Relaxed structures from a DFT study of N at the coincidence interface of Rh(111) with Ti-terminated TiN(111)

They can include metastable forms and reference structures, such as a clean host or a free molecule. Learned potentials proposed many of the starting structures, and made any amorphous part.

A slab (N40Rh96Ti52, net moment 10.5 μB), relaxed in r2SCAN with the first 42 atoms held:
188
Lattice="10.7495 0 0 -5.3747 9.3093 0 0 0 33.36" pbc="T T F"
N -0.822 3.368 12.535
N 2.042 4.051 12.544
N -2.903 5.515 12.544
N -0.008 6.21 12.513
N 2.861 6.926 12.535
N -2.062 8.337 12.535
N 0.837 9.066 12.544
N 9.095 0.505 12.559
N 1.25 1.18 12.559
N 4.157 1.887 12.59
N 7.029 2.67 12.59
N 4.915 4.766 12.59
N 5.756 7.637 12.559
Ti 10.742 0.004 13.714
Ti 2.906 0.68 13.732
Ti 5.868 1.401 13.734
Ti 8.7 2.19 13.732
Ti 0.792 2.842 13.739
Ti 3.639 3.526 13.734
Ti 6.594 4.394 13.734
Ti -1.244 5.057 13.727
Ti 1.609 5.716 13.727
Ti 4.495 6.453 13.732
Ti -3.324 7.202 13.739
Ti -0.388 7.858 13.727
Ti 2.509 8.586 13.739
Rh -0.04 1.537 15.825
Rh -0.008 6.21 15.833
Rh 4.056 8.519 15.825
Rh -4.039 8.576 15.825
Rh 8.003 1.464 15.874
Rh 2.625 1.646 15.874
Rh -1.332 3.81 15.857
Rh 1.386 3.95 15.861
Rh -2.662 6.133 15.861
Rh 5.472 6.212 15.874
Rh 2.733 6.264 15.857
Rh 1.253 8.548 15.861
Rh -1.425 8.557 15.857
Rh 5.28 1.582 15.988
Rh 6.731 3.795 15.988
Rh 4.089 3.945 15.988
N 4.126 8.118 5.34
Ti 4.513 6.547 6.417
Ti 2.571 8.572 6.417
Ti 5.293 9.242 6.413
Ti 2.879 0.71 6.506
Ti 5.792 1.437 6.51
Ti 8.673 2.157 6.521
Ti 0.806 2.854 6.505
Ti 3.707 3.595 6.51
Ti 6.601 4.317 6.51
Ti -1.249 5.014 6.5
Ti 1.643 5.729 6.52
Ti -3.312 7.163 6.52
Ti -0.406 7.878 6.504
N 4.548 0.244 7.624
N 7.439 0.967 7.631
N -0.428 1.672 7.628
N 2.472 2.382 7.623
N 5.362 3.113 7.627
N 8.254 3.826 7.628
N 0.407 4.532 7.624
N 3.293 5.256 7.631
N 6.191 5.979 7.629
N -1.659 6.691 7.623
N 1.24 7.401 7.626
N -3.728 8.828 7.627
N 4.124 8.121 7.785
Ti 1.222 1.182 8.819
Ti 4.13 1.913 8.843
Ti -0.844 3.355 8.844
Ti 2.048 4.043 8.842
Ti 4.945 4.793 8.828
Ti -2.895 5.5 8.844
Ti -0.011 6.2 8.838
Ti -2.055 8.358 8.842
Ti 0.841 9.073 8.82
Ti 9.08 0.506 8.854
Ti 7.012 2.65 8.851
Ti 2.872 6.906 8.855
Ti 5.8 7.638 8.853
N 10.744 0.006 10.101
N 2.889 0.715 10.093
N 5.783 1.44 10.102
N 8.674 2.163 10.102
N 0.823 2.86 10.092
N 3.715 3.582 10.101
N 6.598 4.306 10.105
N -1.249 5.017 10.095
N 1.644 5.728 10.092
N 4.534 6.446 10.104
N -3.316 7.162 10.097
N -0.416 7.884 10.087
N 2.469 8.605 10.099
Ti -0.405 1.68 11.343
Ti 4.117 8.126 11.338
Ti -3.726 8.826 11.343
Ti 4.552 0.239 11.357
Ti 7.444 0.972 11.36
Ti 2.478 2.373 11.356
Ti 5.365 3.108 11.384
Ti 8.262 3.834 11.359
Ti 0.414 4.542 11.351
Ti 3.29 5.246 11.361
Ti 6.174 5.971 11.36
Ti -1.668 6.681 11.351
Ti 1.226 7.416 11.352
Rh 1.329 0.796 18.114
Rh 6.672 0.759 18.148
Rh 9.39 0.765 18.114
Rh 0.009 3.123 18.119
Rh 2.682 3.154 18.148
Rh -1.328 5.418 18.137
Rh 6.751 5.411 18.148
Rh 1.34 5.463 18.137
Rh -2.689 7.741 18.119
Rh -0.032 7.752 18.137
Rh 2.659 7.769 18.119
Rh 5.386 7.762 18.114
Rh 3.984 0.775 18.155
Rh 5.368 3.108 18.191
Rh 8.081 3.075 18.155
Rh 4.04 5.474 18.155
Rh 2.665 0 20.321
Rh 5.35 0.003 20.332
Rh 8.052 0.007 20.318
Rh 10.743 0.005 20.309
Rh -1.338 2.321 20.32
Rh 1.341 2.333 20.318
Rh 4.016 2.336 20.34
Rh 6.713 2.323 20.34
Rh 8.067 4.644 20.332
Rh 0.004 4.656 20.323
Rh 2.689 4.676 20.331
Rh 5.376 4.664 20.341
Rh -1.357 6.979 20.323
Rh 1.335 6.997 20.323
Rh 4.028 7.002 20.32
Rh 6.712 6.983 20.318
Rh -0.002 1.554 22.526
Rh 2.679 1.553 22.529
Rh 5.369 1.554 22.532
Rh 8.063 1.554 22.529
Rh -1.343 3.881 22.524
Rh 1.34 3.884 22.523
Rh 4.026 3.886 22.532
Rh 6.717 3.883 22.532
Rh -2.691 6.21 22.523
Rh -0.004 6.211 22.52
Rh 2.683 6.216 22.524
Rh 5.371 6.216 22.529
Rh -4.038 8.537 22.526
Rh -1.352 8.536 22.525
Rh 1.339 8.538 22.523
Rh 4.028 8.541 22.526
Rh 1.336 0.779 24.71
Rh 4.023 0.78 24.706
Rh 6.712 0.78 24.705
Rh 9.401 0.78 24.71
Rh -0.004 3.107 24.706
Rh 2.68 3.108 24.705
Rh 5.368 3.108 24.707
Rh 8.058 3.107 24.706
Rh -1.349 5.434 24.703
Rh 1.338 5.437 24.703
Rh 4.025 5.437 24.706
Rh 6.712 5.436 24.706
Rh -2.696 7.761 24.706
Rh -0.008 7.762 24.703
Rh 2.68 7.765 24.706
Rh 5.367 7.764 24.71
Rh -0.002 0.005 26.864
Rh 2.685 0.003 26.862
Rh 5.372 0.004 26.859
Rh 8.059 0.006 26.862
Rh -1.344 2.333 26.861
Rh 1.344 2.332 26.862
Rh 4.029 2.331 26.861
Rh 6.717 2.333 26.861
Rh -2.689 4.659 26.859
Rh -0.001 4.66 26.858
Rh 2.685 4.66 26.859
Rh 5.372 4.659 26.861
Rh -1.346 6.985 26.858
Rh 1.341 6.987 26.858
Rh 4.028 6.987 26.862
Rh 6.715 6.985 26.862

A slab (N40Rh96Ti52, net moment 10.4 μB), relaxed in r2SCAN with the first 42 atoms held:
188
Lattice="10.7495 0 0 -5.3747 9.3093 0 0 0 33.36" pbc="T T F"
N -0.822 3.368 12.535
N 2.042 4.051 12.544
N -2.903 5.515 12.544
N -0.008 6.21 12.513
N 2.861 6.926 12.535
N -2.062 8.337 12.535
N 0.837 9.066 12.544
N 9.095 0.505 12.559
N 1.25 1.18 12.559
N 4.157 1.887 12.59
N 7.029 2.67 12.59
N 4.915 4.766 12.59
N 5.756 7.637 12.559
Ti 10.742 0.004 13.714
Ti 2.906 0.68 13.732
Ti 5.868 1.401 13.734
Ti 8.7 2.19 13.732
Ti 0.792 2.842 13.739
Ti 3.639 3.526 13.734
Ti 6.594 4.394 13.734
Ti -1.244 5.057 13.727
Ti 1.609 5.716 13.727
Ti 4.495 6.453 13.732
Ti -3.324 7.202 13.739
Ti -0.388 7.858 13.727
Ti 2.509 8.586 13.739
Rh -0.04 1.537 15.825
Rh -0.008 6.21 15.833
Rh 4.056 8.519 15.825
Rh -4.039 8.576 15.825
Rh 8.003 1.464 15.874
Rh 2.625 1.646 15.874
Rh -1.332 3.81 15.857
Rh 1.386 3.95 15.861
Rh -2.662 6.133 15.861
Rh 5.472 6.212 15.874
Rh 2.733 6.264 15.857
Rh 1.253 8.548 15.861
Rh -1.425 8.557 15.857
Rh 5.28 1.582 15.988
Rh 6.731 3.795 15.988
Rh 4.089 3.945 15.988
Ti 10.741 0.005 6.5
Ti 2.886 0.721 6.504
Ti 5.779 1.438 6.508
Ti 8.673 2.152 6.504
Ti 0.819 2.868 6.503
Ti 3.713 3.585 6.508
Ti 6.606 4.3 6.508
Ti -1.249 5.016 6.503
Ti 1.647 5.734 6.503
Ti 4.54 6.449 6.504
Ti -3.317 7.165 6.503
Ti -0.423 7.883 6.503
Ti 2.472 8.599 6.503
N 4.54 0.244 7.633
N 7.434 0.962 7.633
N -0.42 1.676 7.63
N 2.475 2.39 7.633
N 5.367 3.107 7.637
N 8.26 3.824 7.633
N 0.407 4.538 7.629
N 3.3 5.255 7.633
N 6.191 5.971 7.633
N -1.663 6.688 7.629
N 1.233 7.406 7.629
N 4.125 8.121 7.63
N -3.729 8.835 7.63
Ti 9.088 0.484 8.842
Ti 1.235 1.196 8.842
Ti -0.837 3.347 8.843
Ti 2.059 4.058 8.843
Ti -2.905 5.497 8.843
Ti -0.008 6.21 8.838
Ti 2.886 6.924 8.843
Ti 5.778 7.642 8.842
Ti -2.073 8.36 8.843
Ti 0.823 9.077 8.843
Ti 4.13 1.913 8.851
Ti 7.02 2.633 8.851
Ti 4.952 4.776 8.851
N 10.742 0.004 10.095
N 2.889 0.716 10.098
N 5.783 1.44 10.106
N 8.677 2.158 10.098
N 0.825 2.866 10.093
N 3.715 3.581 10.106
N 6.603 4.301 10.106
N -1.249 5.017 10.088
N 1.646 5.733 10.089
N 4.534 6.449 10.098
N -3.321 7.162 10.093
N -0.421 7.882 10.088
N 2.472 8.604 10.093
Ti -0.411 1.68 11.342
Ti 4.117 8.126 11.342
Ti -3.729 8.825 11.342
Ti 4.551 0.237 11.361
Ti 7.446 0.971 11.359
Ti 2.477 2.375 11.359
Ti 5.367 3.107 11.387
Ti 8.26 3.836 11.361
Ti 0.413 4.539 11.351
Ti 3.289 5.249 11.361
Ti 6.177 5.977 11.359
Ti -1.665 6.681 11.351
Ti 1.229 7.411 11.351
Rh 1.328 0.795 18.112
Rh 6.672 0.759 18.149
Rh 9.39 0.765 18.113
Rh 0.009 3.123 18.117
Rh 2.682 3.153 18.148
Rh -1.327 5.42 18.141
Rh 6.75 5.411 18.149
Rh 1.338 5.463 18.14
Rh -2.689 7.741 18.118
Rh -0.032 7.75 18.141
Rh 2.659 7.769 18.117
Rh 5.385 7.763 18.113
Rh 3.984 0.775 18.155
Rh 5.368 3.108 18.19
Rh 8.08 3.076 18.155
Rh 4.039 5.473 18.155
Rh 2.664 0.002 20.32
Rh 5.35 0.007 20.333
Rh 8.053 0.009 20.317
Rh 10.743 0.005 20.308
Rh -1.339 2.319 20.32
Rh 1.342 2.332 20.317
Rh 4.016 2.336 20.341
Rh 6.713 2.323 20.34
Rh 8.063 4.643 20.334
Rh 0.004 4.654 20.323
Rh 2.692 4.674 20.333
Rh 5.376 4.665 20.341
Rh -1.36 6.981 20.323
Rh 1.336 6.998 20.323
Rh 4.03 7.002 20.319
Rh 6.709 6.984 20.318
Rh 5.368 1.548 22.529
Rh -0.002 1.554 22.526
Rh 2.678 1.554 22.531
Rh 8.063 1.553 22.53
Rh -1.339 3.88 22.52
Rh 1.335 3.884 22.519
Rh 4.019 3.89 22.53
Rh 6.722 3.886 22.529
Rh -2.69 6.215 22.52
Rh -0.004 6.211 22.526
Rh 2.681 6.221 22.52
Rh 5.37 6.217 22.531
Rh -4.039 8.538 22.527
Rh -1.355 8.532 22.519
Rh 1.342 8.535 22.52
Rh 4.028 8.541 22.526
Rh 1.34 0.781 24.71
Rh 4.03 0.788 24.714
Rh 6.705 0.789 24.713
Rh 9.397 0.783 24.709
Rh -0.004 3.103 24.704
Rh 2.691 3.109 24.713
Rh 5.369 3.109 24.672
Rh 8.046 3.11 24.712
Rh -1.351 5.433 24.692
Rh 1.34 5.435 24.692
Rh 4.028 5.427 24.713
Rh 6.708 5.426 24.713
Rh -2.699 7.763 24.705
Rh -0.009 7.765 24.692
Rh 2.683 7.768 24.704
Rh 5.367 7.76 24.709
Rh -0.004 9.249 26.85
Rh -0.003 0.006 26.863
Rh 8.065 0 26.869
Rh -1.337 2.331 26.868
Rh 1.335 2.332 26.869
Rh 3.975 2.301 26.943
Rh 6.77 2.301 26.943
Rh -2.634 4.692 26.85
Rh -0.002 4.659 26.851
Rh 2.629 4.694 26.85
Rh 5.373 4.723 26.944
Rh -4.033 6.995 26.87
Rh -1.349 6.987 26.852
Rh 1.34 6.988 26.851
Rh 4.024 6.995 26.869
Rh -2.695 9.308 26.869
N 5.373 3.109 27.915

A slab (N40Rh96Ti52, net moment 8.4 μB), relaxed in r2SCAN with the first 42 atoms held:
188
Lattice="10.7495 0 0 -5.3747 9.3093 0 0 0 33.36" pbc="T T F"
N -0.822 3.368 12.535
N 2.042 4.051 12.544
N -2.903 5.515 12.544
N -0.008 6.21 12.513
N 2.861 6.926 12.535
N -2.062 8.337 12.535
N 0.837 9.066 12.544
N 9.095 0.505 12.559
N 1.25 1.18 12.559
N 4.157 1.887 12.59
N 7.029 2.67 12.59
N 4.915 4.766 12.59
N 5.756 7.637 12.559
Ti 10.742 0.004 13.714
Ti 2.906 0.68 13.732
Ti 5.868 1.401 13.734
Ti 8.7 2.19 13.732
Ti 0.792 2.842 13.739
Ti 3.639 3.526 13.734
Ti 6.594 4.394 13.734
Ti -1.244 5.057 13.727
Ti 1.609 5.716 13.727
Ti 4.495 6.453 13.732
Ti -3.324 7.202 13.739
Ti -0.388 7.858 13.727
Ti 2.509 8.586 13.739
Rh -0.04 1.537 15.825
Rh -0.008 6.21 15.833
Rh 4.056 8.519 15.825
Rh -4.039 8.576 15.825
Rh 8.003 1.464 15.874
Rh 2.625 1.646 15.874
Rh -1.332 3.81 15.857
Rh 1.386 3.95 15.861
Rh -2.662 6.133 15.861
Rh 5.472 6.212 15.874
Rh 2.733 6.264 15.857
Rh 1.253 8.548 15.861
Rh -1.425 8.557 15.857
Rh 5.28 1.582 15.988
Rh 6.731 3.795 15.988
Rh 4.089 3.945 15.988
Ti 10.741 0.005 6.501
Ti 2.886 0.721 6.504
Ti 5.779 1.438 6.508
Ti 8.673 2.152 6.504
Ti 0.819 2.868 6.503
Ti 3.713 3.585 6.508
Ti 6.606 4.3 6.508
Ti -1.249 5.016 6.503
Ti 1.647 5.734 6.503
Ti 4.54 6.449 6.504
Ti -3.317 7.165 6.503
Ti -0.423 7.883 6.503
Ti 2.472 8.599 6.503
N 4.541 0.244 7.633
N 7.434 0.962 7.633
N -0.42 1.676 7.63
N 2.475 2.39 7.633
N 5.367 3.107 7.637
N 8.26 3.824 7.633
N 0.407 4.538 7.63
N 3.3 5.255 7.633
N 6.191 5.971 7.633
N -1.663 6.688 7.63
N 1.233 7.406 7.63
N 4.125 8.121 7.63
N -3.729 8.835 7.63
Ti 9.088 0.484 8.842
Ti 1.235 1.196 8.842
Ti -0.837 3.348 8.843
Ti 2.059 4.058 8.843
Ti -2.905 5.497 8.843
Ti -0.008 6.211 8.838
Ti 2.886 6.924 8.843
Ti 5.778 7.642 8.842
Ti -2.073 8.36 8.843
Ti 0.823 9.077 8.843
Ti 4.13 1.913 8.851
Ti 7.02 2.633 8.851
Ti 4.952 4.776 8.851
N 10.742 0.004 10.096
N 2.889 0.716 10.098
N 5.783 1.44 10.106
N 8.677 2.158 10.098
N 0.825 2.866 10.093
N 3.715 3.581 10.106
N 6.603 4.301 10.106
N -1.249 5.017 10.088
N 1.646 5.733 10.089
N 4.534 6.449 10.098
N -3.321 7.162 10.093
N -0.421 7.882 10.088
N 2.472 8.604 10.093
Ti -0.411 1.68 11.343
Ti 4.117 8.126 11.343
Ti -3.729 8.825 11.343
Ti 4.551 0.237 11.36
Ti 7.446 0.971 11.359
Ti 2.477 2.375 11.36
Ti 5.367 3.107 11.387
Ti 8.26 3.836 11.36
Ti 0.413 4.54 11.352
Ti 3.289 5.249 11.36
Ti 6.177 5.977 11.36
Ti -1.665 6.681 11.352
Ti 1.229 7.411 11.352
Rh 1.328 0.795 18.113
Rh 6.672 0.758 18.148
Rh 9.39 0.765 18.114
Rh 0.008 3.123 18.119
Rh 2.681 3.153 18.147
Rh -1.328 5.418 18.137
Rh 6.751 5.41 18.148
Rh 1.339 5.462 18.137
Rh -2.689 7.74 18.119
Rh -0.032 7.751 18.136
Rh 2.662 7.767 18.123
Rh 5.384 7.76 18.118
Rh 3.983 0.774 18.153
Rh 5.368 3.107 18.19
Rh 8.081 3.075 18.154
Rh 4.04 5.475 18.159
Rh -0.004 0.01 20.31
Rh 2.666 0 20.319
Rh 5.348 0.003 20.329
Rh 8.05 0.013 20.319
Rh -1.338 2.323 20.323
Rh 1.342 2.333 20.316
Rh 4.016 2.334 20.338
Rh 6.713 2.322 20.339
Rh -2.68 4.642 20.334
Rh 0.002 4.654 20.326
Rh 2.685 4.67 20.331
Rh 5.381 4.658 20.341
Rh -4.031 6.98 20.319
Rh -1.357 6.979 20.321
Rh 1.328 6.995 20.323
Rh 4.029 7.002 20.319
Rh -0.005 1.549 22.53
Rh 8.066 1.55 22.533
Rh 2.678 1.553 22.528
Rh 5.37 1.554 22.53
Rh -1.343 3.881 22.53
Rh 1.342 3.889 22.527
Rh 4.026 3.887 22.531
Rh 6.715 3.887 22.537
Rh -2.697 6.209 22.527
Rh 0.001 6.21 22.524
Rh 2.691 6.22 22.508
Rh 5.364 6.22 22.515
Rh -4.039 8.536 22.526
Rh -1.352 8.534 22.523
Rh 1.34 8.538 22.521
Rh 4.028 8.533 22.511
Rh 1.332 0.78 24.706
Rh 4.024 0.779 24.695
Rh 6.718 0.779 24.7
Rh 9.401 0.791 24.723
Rh -0.008 3.11 24.701
Rh 2.677 3.111 24.702
Rh 5.371 3.112 24.703
Rh 8.062 3.108 24.704
Rh -1.349 5.429 24.7
Rh 1.329 5.43 24.715
Rh 4.024 5.441 24.698
Rh 6.723 5.429 24.719
Rh -2.698 7.756 24.7
Rh -0.006 7.756 24.7
Rh 2.683 7.761 24.698
Rh 5.364 7.762 24.702
Rh -1.347 7.054 26.849
Rh -0.005 0.008 26.862
Rh 5.377 0.001 26.854
Rh 8.06 0.008 26.858
Rh 1.402 2.296 26.855
Rh 4.029 2.337 26.855
Rh 6.655 2.298 26.852
Rh 2.681 4.659 26.856
Rh 5.375 4.659 26.858
Rh 1.338 6.984 26.855
Rh 4.027 6.987 26.853
Rh 6.716 6.981 26.858
Rh -2.696 9.308 26.856
Rh 9.402 2.268 26.996
Rh 0.054 4.691 26.989
Rh 8.005 4.691 26.997
N -1.341 3.884 27.961
